Relaxed structures: amorphous SiO2/HfO2 with an oxide layer of 75% Be and 25% La

Each slab has the added oxide between SiO2 below and HfO2 above. Learned potentials melted, quenched and relaxed it. DFT then relaxed only its middle, for up to 12 steps.

A slab (Be6Hf24La2O105Si24), relaxed in r2SCAN:
161
Lattice="10.5 0 0 0 10.5 0 0 0 28" pbc="T T F"
O 7.79 6.24 5.235
O 10.41 6.859 5.225
O 4.939 6.402 5.287
O 6.233 4.165 5.46
O 9.533 4.225 5.565
O 2.525 7.428 5.61
O 0.733 9.463 5.596
O 2.498 0.951 5.775
Si 6.339 5.727 5.79
Si 9.263 5.832 5.818
O 10.414 1.648 5.882
O 7.831 2.153 5.857
Si 0.988 7.881 5.946
O 5.089 1.95 6.019
Si 1.001 0.464 6.223
Si 6.422 2.822 6.328
Si 9.294 2.764 6.291
Si 3.802 6.824 6.402
Si 3.625 1.691 6.687
O 2.949 3.075 7.173
O 3.467 5.588 7.435
O 6.349 5.993 7.397
O 9.305 6.053 7.442
O 4.55 7.909 7.367
O 0.857 7.606 7.548
O 0.977 0.293 7.829
O 1.061 4.887 7.785
O 3.947 0.714 7.92
O 9.174 3.035 7.915
O 6.599 3.22 7.915
O 7.126 8.416 7.872
Si 2.572 4.368 8.048
Si 5.906 7.375 8.102
Si 0.24 6.236 8.178
O 9.079 9.995 8.56
O 6.504 0.295 8.665
Si 7.905 3.385 8.892
Si 7.565 9.588 8.891
Si 4.936 0.383 9.139
Si 0.058 10.393 9.105
O 2.971 4.138 9.578
O 5.364 7.145 9.645
O 4.351 9.503 9.746
O 8.074 4.688 9.795
O 0.239 6.546 9.75
O 7.953 2.155 9.988
O 0.663 9.179 10.021
O 10.444 1.178 10.091
O 4.818 1.437 10.347
O 2.678 7.487 10.367
Si 4.223 8.045 10.389
O 7.605 9.161 10.438
Si 1.066 7.704 10.543
Si 9.206 1.808 10.938
Si 2.956 4.042 11.185
Be 8.257 4.654 11.303
O 2.854 2.481 11.658
O 9.681 3.17 11.711
O 1.585 4.731 11.701
O 4.343 4.694 11.817
Si 4.21 1.579 11.853
Si 7.904 9.745 11.938
O 8.688 0.685 11.992
O 4.551 8.158 11.986
O 0.513 7.394 12.081
Be 5.61 3.737 12.248
Be 0.404 3.887 12.313
O 7.098 4.166 12.317
O 8.615 5.988 12.376
Be 9.361 7.367 12.367
O 3.858 0.138 12.543
O 6.413 10.029 12.486
O 8.732 8.652 12.708
O 5.238 2.383 12.754
Si 4.961 9.475 12.85
Be 4.474 5.912 12.959
Si 7.317 5.472 13.344
O 5.904 6.196 13.347
Hf 1.31 6.051 13.526
O 3.18 6.166 13.71
O 0.373 4.298 13.791
O 5.01 9.208 14.454
La 9.415 2.644 14.833
O 7.761 5.04 14.826
O 0.687 6.966 15.157
O 7.232 0.092 15.274
O 7.206 7.801 15.302
Si 6.447 9.192 15.345
O 0.543 1.282 15.411
Be 1.588 7.929 15.96
La 3.796 0.337 16.384
Hf 7.099 6.174 16.51
O 1.71 9.344 16.602
O 9.692 4.102 16.705
O 5.184 7.026 16.793
O 8.913 1.672 16.902
O 5.795 9.468 16.87
O 2.136 4.454 16.99
O 5.656 4.59 16.98
O 9.064 6.661 16.988
O 2.317 6.987 16.95
Hf 0.27 0.475 17.195
Hf 0.357 5.723 17.151
O 9.129 9.654 17.191
O 5.504 1.637 17.261
Hf 7.336 0.461 17.417
Hf 3.86 5.641 17.436
O 2.388 1.464 17.562
Hf 9.101 3.136 18.448
O 7.193 7.152 18.417
Hf 1.94 3.122 18.513
Hf 5.856 3.219 18.485
Hf 9.026 8.147 18.471
Hf 5.477 8.211 18.522
O 0.374 7.156 18.624
Hf 2.095 8.361 18.556
O 0.24 1.94 18.662
O 7.435 1.921 18.847
O 3.817 9.58 18.766
O 3.893 4.078 18.905
O 7.479 4.429 18.908
O 0.343 4.491 18.948
O 3.852 6.927 18.977
O 7.268 9.626 18.993
O 0.552 9.696 18.978
O 2.129 3.237 20.615
O 5.627 3.236 20.615
O 9.128 3.236 20.616
O 2.126 8.486 20.616
O 5.628 8.487 20.618
O 9.128 8.487 20.618
O 2.129 0.512 20.811
O 5.631 0.511 20.81
O 9.128 0.51 20.815
O 2.132 5.762 20.808
O 5.628 5.761 20.811
O 9.129 5.76 20.814
Hf 0.38 4.648 21.099
Hf 3.879 4.647 21.1
Hf 7.377 4.648 21.1
Hf 0.379 9.897 21.102
Hf 3.879 9.899 21.1
Hf 7.378 9.897 21.104
Hf 2.13 1.984 22.198
Hf 5.63 1.982 22.198
Hf 9.129 1.983 22.2
Hf 2.13 7.232 22.198
Hf 5.628 7.232 22.2
Hf 9.13 7.232 22.2
O 0.38 0.835 22.625
O 3.88 0.836 22.624
O 7.378 0.835 22.629
O 0.38 3.274 22.569
O 3.879 3.276 22.571
O 7.375 3.274 22.57
O 0.382 6.082 22.624
O 3.88 6.085 22.627
O 7.377 6.086 22.624
O 0.379 8.522 22.573
O 3.875 8.526 22.57
O 7.378 8.525 22.576

A slab (Be6Hf24La2O105Si24), relaxed in r2SCAN:
161
Lattice="10.5 0 0 0 10.5 0 0 0 28" pbc="T T F"
O 7.074 5.351 5.312
O 8.519 3.264 5.383
O 4.987 6.878 5.472
O 9.658 9.838 5.503
O 0.181 1.954 5.651
O 0.359 4.674 5.664
O 2.232 6.563 5.742
O 10.15 7.222 5.675
O 5.812 2.971 5.75
O 3.707 4.437 5.787
O 7.643 7.976 5.753
Si 7.146 3.866 5.98
Si 6.57 6.749 5.962
Si 9.993 3.36 6.074
Si 3.713 6.039 6.135
Si 0.732 6.16 6.243
Si 9.18 8.419 6.179
Si 0.029 0.477 6.303
O 3.584 1.677 6.395
Si 4.358 3.107 6.484
O 1.559 10.446 6.511
Si 2.772 0.63 7.354
O 7.267 3.893 7.605
O 6.54 6.491 7.551
O 9.779 0.637 7.747
O 9.819 3.483 7.686
O 3.912 6.239 7.739
O 9.44 8.628 7.798
O 0.684 6.24 7.873
O 3.672 9.899 7.955
O 4.418 3.445 8.054
O 2.139 1.494 8.582
Si 8.556 4.02 8.56
Si 5.299 6.483 8.563
Si 9.726 9.904 8.824
O 8.817 5.601 8.883
O 5.287 8.01 9.096
Si 10.243 6.336 9.231
Si 4.523 9.397 9.213
Si 4.516 3.91 9.616
O 5.427 5.277 9.646
O 8.336 10.153 9.646
O 5.492 0.134 9.671
O 0.556 10.171 9.679
Si 1.278 1.139 9.924
O 8.505 3.183 9.983
O 9.696 7.644 10.084
O 0.771 5.606 10.237
O 0.471 2.491 10.281
O 3.115 4.347 10.298
O 3.429 9.154 10.366
O 5.207 2.663 10.484
Si 5.49 1.137 10.938
Si 9.568 2.611 11.114
Si 2.053 5.283 11.139
O 7.185 7.185 11.227
Si 8.331 10.455 11.223
O 2.123 0.777 11.259
O 9.46 1.026 11.531
Si 8.719 7.586 11.466
Si 3.146 10.094 11.613
O 6.959 0.848 11.732
O 2.762 6.594 11.806
O 4.458 0.509 12.034
O 8.613 9.143 12.043
O 1.406 4.425 12.336
Be 6.182 6.641 12.263
O 9.366 3.183 12.591
O 9.519 6.759 12.555
O 2.792 9.107 12.823
O 6.486 5.242 12.869
O 4.983 7.436 12.996
Si 3.359 7.525 13.025
O 3.7 3.552 13.344
Be 7.177 1.228 13.377
Si 2.117 3.714 13.594
O 1.463 2.248 13.761
La 8.909 5.127 13.896
O 6.156 2.108 14.017
Hf 5.487 4.146 14.141
O 8.299 0.6 14.207
Hf 10.134 1.663 14.512
O 2.91 7.18 14.541
La 3.195 0.741 14.686
O 0.751 0.021 14.925
O 1.853 4.652 14.904
O 4.414 9.529 15.115
O 10.134 3.45 15.297
Be 2.877 5.801 15.332
O 7.109 4.482 15.388
O 4.511 5.528 15.351
O 6.87 8.502 15.539
Be 5.936 1.981 15.565
Hf 5.018 7.804 15.645
O 4.787 2.929 15.926
Hf 7.897 10.083 15.997
O 9.534 5.87 16.195
O 6.496 0.992 16.593
O 9.599 1.204 16.552
Hf 0.541 4.614 16.739
O 2.421 0.764 16.799
O 2.5 5.645 16.949
Hf 0.616 10.068 16.903
O 9.306 9.187 16.961
Hf 7.88 5.187 17.195
Hf 4.759 4.6 17.27
O 6.114 6.301 17.25
O 1.563 8.505 17.541
O 4.302 7.955 17.566
O 9.275 3.853 17.842
O 1.127 3.081 17.943
O 6.506 3.741 17.944
Hf 9.653 2.034 18.417
Be 5.286 7.002 18.366
Hf 2.5 7.08 18.378
Hf 2.622 1.792 18.454
Hf 5.963 1.857 18.453
O 4.074 3.147 18.451
O 0.72 0.642 18.836
O 0.622 6.09 18.825
O 4.379 0.674 18.931
O 7.855 1.095 18.883
O 4.293 5.893 18.938
O 8.232 6.131 18.921
Be 9.659 6.631 19.102
O 2.585 1.938 20.557
O 6.09 1.934 20.557
O 9.588 1.937 20.56
O 2.584 7.188 20.559
O 6.089 7.185 20.554
O 9.591 7.186 20.554
O 6.088 4.657 20.747
O 6.089 9.906 20.75
O 2.588 4.659 20.753
O 9.589 4.657 20.756
O 2.587 9.91 20.756
O 9.587 9.909 20.751
Hf 0.836 0.524 21.043
Hf 4.339 0.522 21.039
Hf 7.838 0.524 21.041
Hf 0.839 5.774 21.042
Hf 4.338 5.773 21.038
Hf 7.839 5.772 21.037
Hf 2.588 3.186 22.143
Hf 6.088 3.187 22.14
Hf 9.587 3.186 22.146
Hf 2.587 8.437 22.144
Hf 6.089 8.435 22.14
Hf 9.587 8.435 22.14
O 0.838 1.892 22.517
O 4.337 1.89 22.512
O 7.838 1.891 22.516
O 0.836 7.141 22.517
O 4.34 7.139 22.512
O 7.839 7.141 22.51
O 0.838 4.334 22.57
O 4.339 4.332 22.565
O 7.834 4.334 22.567
O 0.835 9.584 22.568
O 4.339 9.581 22.566
O 7.837 9.583 22.567

A slab (Be6Hf24La2O105Si24), relaxed in r2SCAN:
161
Lattice="10.5 0 0 0 10.5 0 0 0 28" pbc="T T F"
O 1.726 0.815 5.435
O 8.563 4.352 5.488
O 4.494 1.259 5.633
O 8.873 7.211 5.568
O 9.904 9.843 5.556
O 7.326 1.817 5.759
O 9.898 2.016 5.793
O 2.766 3.223 5.816
O 5.592 3.574 6.04
Si 0.227 0.651 6.097
Si 2.967 1.622 6.127
Si 8.208 5.837 6.144
O 6.58 5.995 6.097
Si 8.563 2.838 6.174
Si 5.797 2.002 6.301
O 1.761 5.754 6.321
Si 9.53 8.482 6.383
Si 2.728 4.519 6.77
Si 5.654 4.928 6.905
O 0.451 7.987 6.937
O 4.114 5.325 7.031
Si 1.43 6.865 7.472
O 8.553 8.902 7.597
O 0.432 0.506 7.713
O 2.876 1.287 7.721
O 8.64 5.703 7.715
O 8.455 3.114 7.788
O 5.712 1.647 7.872
O 2.737 7.598 8.102
O 2.188 3.916 8.185
O 6.353 4.644 8.352
Si 7.969 4.474 8.562
Si 1.719 0.686 8.696
O 0.811 6.047 8.724
O 6.681 10.021 9.015
Si 8.082 9.222 9.094
Si 6.147 1.037 9.28
O 4.637 8.679 9.262
O 2.112 9.751 9.264
Si 1.604 4.806 9.425
Si 3.047 8.474 9.377
O 7.229 7.886 9.771
O 1.676 1.625 10.009
O 7.253 1.974 9.998
O 8.418 4.658 10.079
O 9.248 9.4 10.2
Si 5.715 8.041 10.318
O 4.945 0.913 10.351
O 2.896 5.126 10.351
O 0.543 4.217 10.492
O 5.12 6.59 10.776
O 2.719 7.685 10.751
Si 9.543 4.209 11.139
Si 3.564 6.357 11.18
Si 1.749 0.953 11.502
Si 7.885 1.89 11.501
O 9.299 2.648 11.457
O 0.433 0.079 11.626
O 5.439 9.055 11.616
Si 4.646 0.005 11.658
O 3.036 10.454 11.728
Si 9.479 9.926 11.793
O 8.146 0.363 11.873
O 9.57 5.019 12.515
O 6.933 2.514 12.622
O 1.805 2.063 12.663
O 3.301 6.042 12.719
O 5.216 0.551 13.059
La 1.57 4.411 13.244
O 9.515 9.274 13.261
Si 6.079 1.786 13.822
Be 9.164 4.416 13.934
O 5.601 6.116 13.938
Be 4.134 6.412 13.975
Be 1.597 1.328 14.094
O 5.055 2.828 14.367
O 10.36 3.715 14.55
Be 9.809 10.29 14.488
O 0.157 1.074 14.557
O 7.851 4.663 14.71
La 5.62 9.079 14.74
O 6.955 0.859 14.819
O 7.607 7.377 14.818
O 2.832 1.27 14.942
Si 6.84 5.933 14.899
O 3.679 7.539 14.892
O 2.862 4.092 15.029
Be 3.732 2.65 15.092
O 0.723 7.644 15.272
Be 10.378 2.416 15.436
Hf 9.377 7.794 15.79
O 9.137 9.846 15.835
Hf 2.464 7.906 16.43
O 9.161 2.469 16.504
O 6.432 5.684 16.49
O 3.962 9.644 16.467
O 9.354 5.829 16.598
O 1.205 2.508 16.709
O 6.584 9.547 16.733
Hf 7.776 0.748 16.847
O 3.896 2.509 16.766
O 1.421 9.664 16.784
O 6.706 2.558 16.869
O 1.789 5.986 16.944
Hf 2.732 0.752 16.972
Hf 8.014 4.211 17.003
Hf 2.573 4.135 17.055
O 4.133 7.544 17.828
O 9.526 7.95 17.814
O 4.177 4.474 18.235
Hf 0.146 6.04 18.214
Hf 5.256 9.423 18.223
O 9.339 0.649 18.272
Hf 10.441 2.44 18.3
Hf 5.302 2.523 18.272
Hf 5.458 6.108 18.299
Hf 0.132 9.553 18.32
O 4.152 0.722 18.467
O 9.385 4.204 18.483
O 1.406 0.845 18.732
O 6.655 0.755 18.674
O 1.354 4.195 18.73
O 6.717 4.331 18.713
O 1.351 7.799 18.741
O 6.521 7.776 18.805
O 0.223 2.523 20.381
O 5.473 2.523 20.387
O 0.221 6.025 20.382
O 5.471 6.026 20.387
O 0.22 9.523 20.382
O 5.47 9.524 20.387
O 2.752 2.524 20.58
O 8 2.525 20.584
O 2.75 6.024 20.581
O 7.998 6.027 20.585
O 2.748 9.525 20.581
O 7.998 9.525 20.584
Hf 1.638 0.775 20.865
Hf 6.887 0.775 20.872
Hf 1.639 4.273 20.865
Hf 6.888 4.275 20.871
Hf 1.637 7.774 20.865
Hf 6.885 7.776 20.874
Hf 4.223 2.523 21.971
Hf 9.476 2.524 21.968
Hf 4.221 6.023 21.971
Hf 9.474 6.025 21.968
Hf 4.221 9.524 21.972
Hf 9.474 9.524 21.968
O 0.269 0.775 22.336
O 5.518 0.774 22.344
O 0.27 4.272 22.336
O 5.518 4.274 22.341
O 0.269 7.775 22.339
O 5.517 7.774 22.346
O 3.076 0.775 22.394
O 8.329 0.775 22.397
O 3.077 4.274 22.395
O 8.33 4.277 22.396
O 3.076 7.774 22.393
O 8.329 7.776 22.397

A slab (Be6Hf24La2O105Si24), relaxed in r2SCAN:
161
Lattice="10.5 0 0 0 10.5 0 0 0 28" pbc="T T F"
O 9.453 1.031 5.362
O 2.692 1.472 5.374
O 0.976 9.902 5.354
O 3.424 9.337 5.547
O 3.265 4.152 5.596
O 4.354 6.725 5.62
O 9.105 8.671 5.56
O 8.498 3.562 5.743
Si 9.963 10.041 5.873
O 0.69 3.065 5.992
O 5.934 4.643 6.032
Si 2.359 10.477 5.969
Si 2.338 2.895 6.124
O 8.193 6.123 6.087
Si 9.647 2.476 6.157
Si 4.397 5.188 6.235
Si 4.208 8.184 6.367
Si 7.524 4.675 6.472
O 5.645 8.907 6.645
Si 8.807 7.499 6.693
O 9.979 10.101 7.495
O 2.252 0.192 7.601
O 10.143 7.243 7.557
O 9.347 2.107 7.72
O 2.799 2.696 7.681
O 3.351 7.867 7.72
O 7.481 0.161 7.847
O 3.961 5.355 7.803
O 7.769 8.031 7.8
Si 6.704 9.219 7.83
O 7.533 4.379 8.058
Si 9.003 0.622 8.277
Si 2.952 1.328 8.545
Si 3.072 6.487 8.555
O 1.5 6.109 8.689
O 4.458 0.77 8.809
Si 0.056 6.671 8.99
O 5.901 9.175 9.242
O 9.563 5.483 9.393
Si 8.253 4.561 9.505
O 1.826 1.542 9.747
O 9.583 0.557 9.781
Si 5.077 10.341 10.031
O 3.557 6.572 10.094
O 8.7 3.156 10.183
O 0.212 7.748 10.178
Si 0.52 0.911 10.461
O 7.258 5.23 10.576
O 6.149 0.754 10.861
O 3.91 3.934 10.892
O 3.957 9.795 10.993
O 1.114 10.054 11.092
Si 3.914 5.51 11.245
Si 0.702 8.51 11.501
O 0.009 1.916 11.683
Si 9.067 2.816 11.726
O 7.45 7.545 11.839
Si 6.901 6.026 11.917
O 5.28 6.093 11.914
Be 2.893 9.632 12.026
Be 3.287 3.747 12.284
O 2.102 8.159 12.277
Si 6.683 0.861 12.376
O 7.88 1.96 12.426
O 10.075 8.581 12.595
O 9.33 4.043 12.686
O 3.06 5.287 12.663
O 7.399 10.001 12.85
Si 7.232 8.448 13.177
O 5.495 1.217 13.412
O 3.265 2.657 13.352
O 7.199 5.444 13.413
O 2.633 10.339 13.409
O 5.795 8.117 13.814
Be 9.816 7.851 13.861
La 1.175 1.621 13.996
Si 4.577 2.251 14.265
O 8.344 7.947 14.268
La 4.694 5.91 14.419
Hf 1.873 8.727 14.407
O 5.496 3.573 14.538
Hf 8.555 4.39 14.608
O 0.45 7.247 14.701
Be 4.958 8.832 14.882
O 10.357 3.523 14.998
O 3.625 8.045 15.021
O 0.496 10.187 14.956
Be 8.169 7.468 15.721
O 4.122 1.904 15.792
O 5.493 9.85 15.814
O 8.888 5.935 15.926
O 7.709 3.47 16.172
O 3.763 4.753 16.262
O 9.545 1.528 16.629
O 1.537 1.627 16.557
O 6.946 7.794 16.588
O 1.584 8.588 16.65
O 9.43 8.561 16.585
Hf 5.5 3.443 16.693
O 1.157 5.094 16.799
O 6.162 5.392 16.78
Hf 0.237 6.896 16.809
Hf 0.265 3.222 16.93
Hf 0.103 10.308 16.972
O 6.295 1.451 17.143
Si 5.58 10.485 17.236
Be 5.836 6.825 17.413
O 4.23 7.05 17.811
O 4.058 10.403 17.918
Hf 8.13 1.818 18.039
Hf 2.873 5.069 17.974
Hf 7.923 5.126 17.968
Hf 2.898 1.652 18.056
Hf 2.941 8.513 18.149
O 4.097 3.245 18.237
Hf 8.081 8.476 18.159
O 9.315 3.545 18.269
O 9.322 6.698 18.302
O 9.037 10.365 18.34
O 1.659 6.881 18.526
O 6.494 9.87 18.452
O 1.517 10.363 18.546
O 1.607 3.294 18.553
O 6.769 3.447 18.578
O 6.761 6.783 18.711
O 2.678 1.571 20.221
O 7.929 1.57 20.223
O 2.678 5.065 20.219
O 7.927 5.067 20.224
O 2.676 8.57 20.217
O 7.926 8.568 20.222
O 0.15 1.573 20.418
O 5.4 1.566 20.411
O 0.148 5.069 20.415
O 5.399 5.063 20.416
O 0.148 8.57 20.417
O 5.398 8.564 20.414
Hf 1.268 3.321 20.706
Hf 6.518 3.315 20.704
Hf 1.263 6.819 20.701
Hf 6.514 6.814 20.705
Hf 1.264 10.321 20.703
Hf 6.515 10.316 20.704
Hf 3.932 1.564 21.805
Hf 9.181 1.57 21.808
Hf 3.929 5.062 21.805
Hf 9.18 5.067 21.808
Hf 3.927 8.564 21.802
Hf 9.177 8.568 21.807
O 2.637 3.319 22.181
O 5.079 3.311 22.23
O 7.886 3.318 22.181
O 10.329 3.321 22.234
O 2.633 6.82 22.172
O 5.074 6.813 22.229
O 7.882 6.821 22.18
O 10.325 6.817 22.23
O 2.634 10.316 22.176
O 5.076 10.315 22.226
O 7.884 10.318 22.179
O 10.325 10.32 22.229

A slab (Be6Hf24La2O105Si24), relaxed in r2SCAN:
161
Lattice="10.5 0 0 0 10.5 0 0 0 28" pbc="T T F"
O 9.097 1.572 5.159
O 8.231 4.339 5.247
O 7.171 6.848 5.249
O 8.261 9.441 5.305
O 0.413 10.182 5.548
Si 9.341 0.075 5.81
O 5.529 4.785 5.919
Si 7.1 5.345 5.929
Si 7.196 8.347 5.937
O 3.192 10.084 5.9
Si 8.939 3.014 5.951
O 5.653 8.899 5.955
O 5.599 0.946 6.133
O 2.897 3.779 6.372
O 10.487 3.394 6.462
Si 4.717 10.113 6.52
Si 1.708 10.411 6.532
O 1.726 1.472 6.97
O 7.702 2.66 6.974
Si 1.526 3.075 7.036
Si 4.393 4.19 6.978
Si 6.295 1.896 7.271
O 9.164 0.213 7.428
O 7.541 5.536 7.489
O 7.702 8.119 7.466
O 5.116 2.912 7.674
O 1.435 9.415 7.788
O 4.487 10.1 8.129
O 4.138 5.215 8.211
Si 7.386 6.855 8.433
O 6.744 0.899 8.463
O 1.603 3.578 8.569
Si 8.28 0.438 8.748
O 3.05 7.437 8.737
O 5.848 6.997 8.932
Si 2.033 8.66 9.111
Si 4.328 6.466 9.211
O 9.369 1.736 9.3
O 8.454 6.757 9.608
Si 0.213 2.624 9.692
Si 4.297 10.323 9.692
O 8.148 9.865 9.928
O 3.976 1.368 9.993
O 0.766 8.191 10.027
O 2.901 9.605 10.1
O 1.29 1.55 10.308
O 5.511 9.664 10.49
O 0.006 3.874 10.635
O 4.106 6.122 10.761
Si 2.732 1.7 10.984
La 1.799 5.234 11.072
Si 7.012 9.563 11.065
Si 8.254 6.742 11.222
O 7.255 8.04 11.544
O 3.131 3.208 11.605
Si 0.437 8.196 11.642
O 7.429 5.555 11.821
O 9.737 7.084 11.826
O 1.709 7.538 12.332
O 0.005 9.605 12.308
O 7.119 10.482 12.361
O 2.975 1.027 12.465
O 5.398 2.134 12.76
Si 3.847 2.369 12.953
La 5.614 6.424 12.955
Be 6.462 1.165 13.123
O 2.211 5.287 13.326
Be 2.401 6.827 13.505
O 9.623 1.09 13.829
Si 9.941 10.009 13.8
Be 7.082 9.606 13.94
O 8.6 9.068 14.051
O 3.626 7.291 14.246
O 5.987 8.525 14.21
O 3.489 3.08 14.335
O 5.881 4.596 14.501
O 6.75 0.651 14.569
O 8.275 3.297 14.556
O 8.166 5.936 14.626
Si 9.452 2.267 14.96
O 0.336 9.412 15.011
Hf 1.953 4.412 15.139
Si 7.404 4.582 15.141
O 0.443 2.955 15.173
Hf 9.307 7.454 15.257
Be 4.723 3.786 15.363
O 0.581 5.988 15.425
Hf 4.444 8.579 15.541
O 4.4 0.082 15.582
Si 5.747 0.95 15.81
O 5.466 2.51 16.166
O 3.706 4.639 16.243
O 9.17 1.609 16.425
O 7.938 7.793 16.541
O 7.159 4.524 16.736
O 2.693 8.424 16.799
O 1.65 0.961 17.024
O 10.394 7.796 17.02
Hf 0.847 9.549 17.113
O 6.477 0.422 17.17
O 1.57 4.213 17.214
O 9.664 4.291 17.207
O 5.343 8.3 17.327
Hf 0.286 2.574 17.491
Hf 0.321 5.914 17.547
Be 5.587 2.656 17.791
Be 5.77 9.717 18.031
O 9.699 10.164 18.124
Hf 8.195 0.846 18.44
O 4.166 2.671 18.395
Hf 3.212 4.573 18.424
Hf 8.11 4.347 18.492
Hf 7.771 7.599 18.485
Hf 2.974 0.988 18.602
O 4.186 6.207 18.604
Hf 3.534 8.082 18.609
O 9.229 6.195 18.734
O 4.383 10.03 18.731
O 6.772 2.649 18.803
O 9.318 2.495 18.878
O 6.781 6.014 19.028
O 1.69 6.104 18.97
O 7.027 9.523 19.025
O 1.821 9.572 18.959
O 1.617 2.518 19.07
O 2.817 0.849 20.642
O 8.069 0.857 20.649
O 8.069 4.347 20.649
O 2.819 4.353 20.644
O 2.818 7.851 20.648
O 8.068 7.851 20.648
O 0.289 0.851 20.838
O 5.541 0.853 20.838
O 0.291 4.353 20.84
O 5.541 4.351 20.842
O 0.289 7.852 20.841
O 5.542 7.851 20.843
Hf 1.405 2.602 21.124
Hf 6.658 2.602 21.134
Hf 1.406 6.103 21.13
Hf 6.655 6.1 21.132
Hf 1.406 9.602 21.128
Hf 6.655 9.603 21.13
Hf 4.069 0.85 22.228
Hf 9.321 0.851 22.232
Hf 4.069 4.349 22.23
Hf 9.321 4.35 22.233
Hf 4.07 7.85 22.231
Hf 9.32 7.851 22.232
O 2.775 2.602 22.597
O 8.026 2.604 22.612
O 2.775 6.102 22.605
O 8.026 6.103 22.605
O 2.775 9.605 22.603
O 8.025 9.605 22.603
O 5.216 2.599 22.656
O 10.469 2.6 22.653
O 5.217 6.1 22.656
O 10.467 6.101 22.656
O 5.216 9.601 22.653
O 10.467 9.602 22.656

A slab (Be6Hf24La2O105Si24), relaxed in r2SCAN:
161
Lattice="10.5 0 0 0 10.5 0 0 0 28" pbc="T T F"
O 8.393 4.509 5.141
O 8.244 7.063 5.131
O 7.973 9.884 5.215
O 0.347 5.81 5.352
O 7.394 2.097 5.483
O 5.726 4.216 5.616
O 3.001 4.612 5.645
Si 9.213 5.822 5.667
O 9.852 1.128 5.819
Si 7.237 3.66 5.92
Si 8.248 0.815 5.992
Si 8.273 8.459 5.972
O 0.649 3.451 6.063
Si 1.443 4.853 6.155
O 4.195 2.248 6.252
Si 4.308 3.884 6.339
O 9.821 8.393 6.409
Si 0.405 1.994 6.699
O 1.873 1.411 6.95
O 1.326 9.439 7.219
Si 3.43 1.327 7.34
O 9.158 5.789 7.294
O 7.431 8.527 7.388
O 3.8 10.243 7.444
O 7.784 0.582 7.545
O 7.485 3.846 7.532
O 1.698 5.361 7.686
Si 0.031 8.687 7.812
O 4.382 4.26 7.943
O 3.086 7.684 8.006
O 10.147 2.132 8.095
Si 2.68 9.255 8.067
Si 8.338 4.94 8.39
Si 7.905 9.722 8.426
Si 1.965 6.646 8.625
O 0.535 7.417 8.682
O 3.798 1.893 8.812
O 9.495 9.501 8.756
O 7.273 5.834 9.171
Si 4.47 3.301 9.295
O 9.308 4.202 9.446
Si 9.916 2.709 9.575
O 2.444 9.672 9.592
O 6.881 9.821 9.66
O 8.875 1.65 10.215
O 5.754 3.316 10.201
O 2.332 6.328 10.196
O 0.815 2.887 10.418
O 4.943 6.034 10.363
O 3.271 3.87 10.501
Si 6.585 6.155 10.586
O 0.299 0.073 10.83
O 7.155 7.611 10.941
Si 3.544 5.55 11.003
Si 1.839 10.207 10.984
Si 7.056 9.2 11.156
O 2.626 1.128 11.293
Si 2.126 2.687 11.338
Si 9.381 0.614 11.383
Be 6.266 3.678 11.648
Be 1.291 7.521 11.697
O 8.447 9.826 11.667
O 6.988 5.142 11.792
O 1.879 8.899 11.961
O 0.227 6.599 12.069
O 5.88 9.482 12.223
O 9.503 1.524 12.637
O 3.412 5.792 12.552
O 2.159 3.189 12.84
O 5.914 3.072 12.971
O 5.765 7.013 13.164
Be 7.125 6.021 13.325
Si 10.115 6.187 13.508
Be 4.492 6.221 13.601
Si 5.465 8.603 13.555
O 8.569 6.781 13.715
O 10.306 4.592 13.866
O 1.214 1.113 13.981
Be 2.392 2.052 13.979
O 3.961 8.758 14.031
Hf 10.03 2.58 14.175
Si 6.69 3.425 14.338
O 8.095 2.707 14.432
O 6.841 5.055 14.52
O 0.579 6.952 14.592
La 1.773 9.431 14.65
O 6.445 8.873 14.82
O 4.377 5.781 15.042
O 9.714 9.568 15.052
O 3.256 2.378 15.163
La 2.319 4.76 15.339
Hf 8.316 8.224 15.437
O 5.877 3.221 15.752
O 10.034 2.179 16.108
Be 0.465 6.963 16.159
O 1.248 0.073 16.51
Hf 5.723 5.269 16.457
O 6.96 7.007 16.637
O 5.509 0.3 16.673
O 1.85 6.822 16.693
O 9.578 7.205 16.712
Hf 9.668 0.253 16.758
Hf 4.488 2.086 16.758
Hf 5.399 8.662 16.946
O 7.894 9.566 16.963
O 1.027 4.04 17.101
O 3.467 9.134 17.244
O 3.916 4.142 17.267
O 7.84 4.552 17.38
O 4.708 6.75 17.598
O 8.414 1.526 17.862
Hf 9.502 3.304 17.948
O 3.036 1.757 18.097
Hf 8.43 6.305 18.178
Hf 1.935 0.038 18.318
Hf 6.79 0.457 18.28
Hf 2.874 7.297 18.346
O 10.326 9.94 18.438
O 5.619 2.013 18.593
Hf 2.247 3.633 18.619
O 0.641 2.063 18.829
O 9.917 5.146 18.821
O 5.883 9.075 18.811
O 1.822 8.755 19.135
O 2.054 5.666 19.234
O 7.104 6.318 19.705
O 9.403 7.395 19.855
O 8.961 3.163 20.07
O 3.83 3.723 20.258
Hf 10.255 9.253 20.332
O 3.847 0.343 20.418
O 6.461 0.341 20.367
O 9.168 0.445 20.396
O 6.358 3.788 20.377
O 3.897 7.192 20.382
O 1.076 3.815 20.601
Hf 0.406 5.812 20.584
Hf 5.337 2.069 20.754
Hf 5.443 5.603 20.784
O 1.148 0.156 20.925
Hf 0.005 2.013 20.861
O 1.169 7.76 21.131
Hf 5.244 9.282 21.096
Hf 8.019 7.024 21.455
O 6.043 7.551 21.585
Hf 7.93 3.716 21.779
O 9.322 5.448 21.791
Hf 7.798 0.403 21.932
Hf 2.624 3.818 21.903
O 8.758 8.924 21.894
Hf 2.864 7.165 22.04
Hf 2.723 0.539 22.064
O 3.97 2.139 22.294
O 6.691 2.155 22.262
O 4.049 5.431 22.303
O 6.892 5.39 22.281
O 1.594 5.574 22.345
O 9.166 2.072 22.413
O 1.493 2.148 22.466
O 3.425 9.12 22.489
O 6.181 9.96 22.671
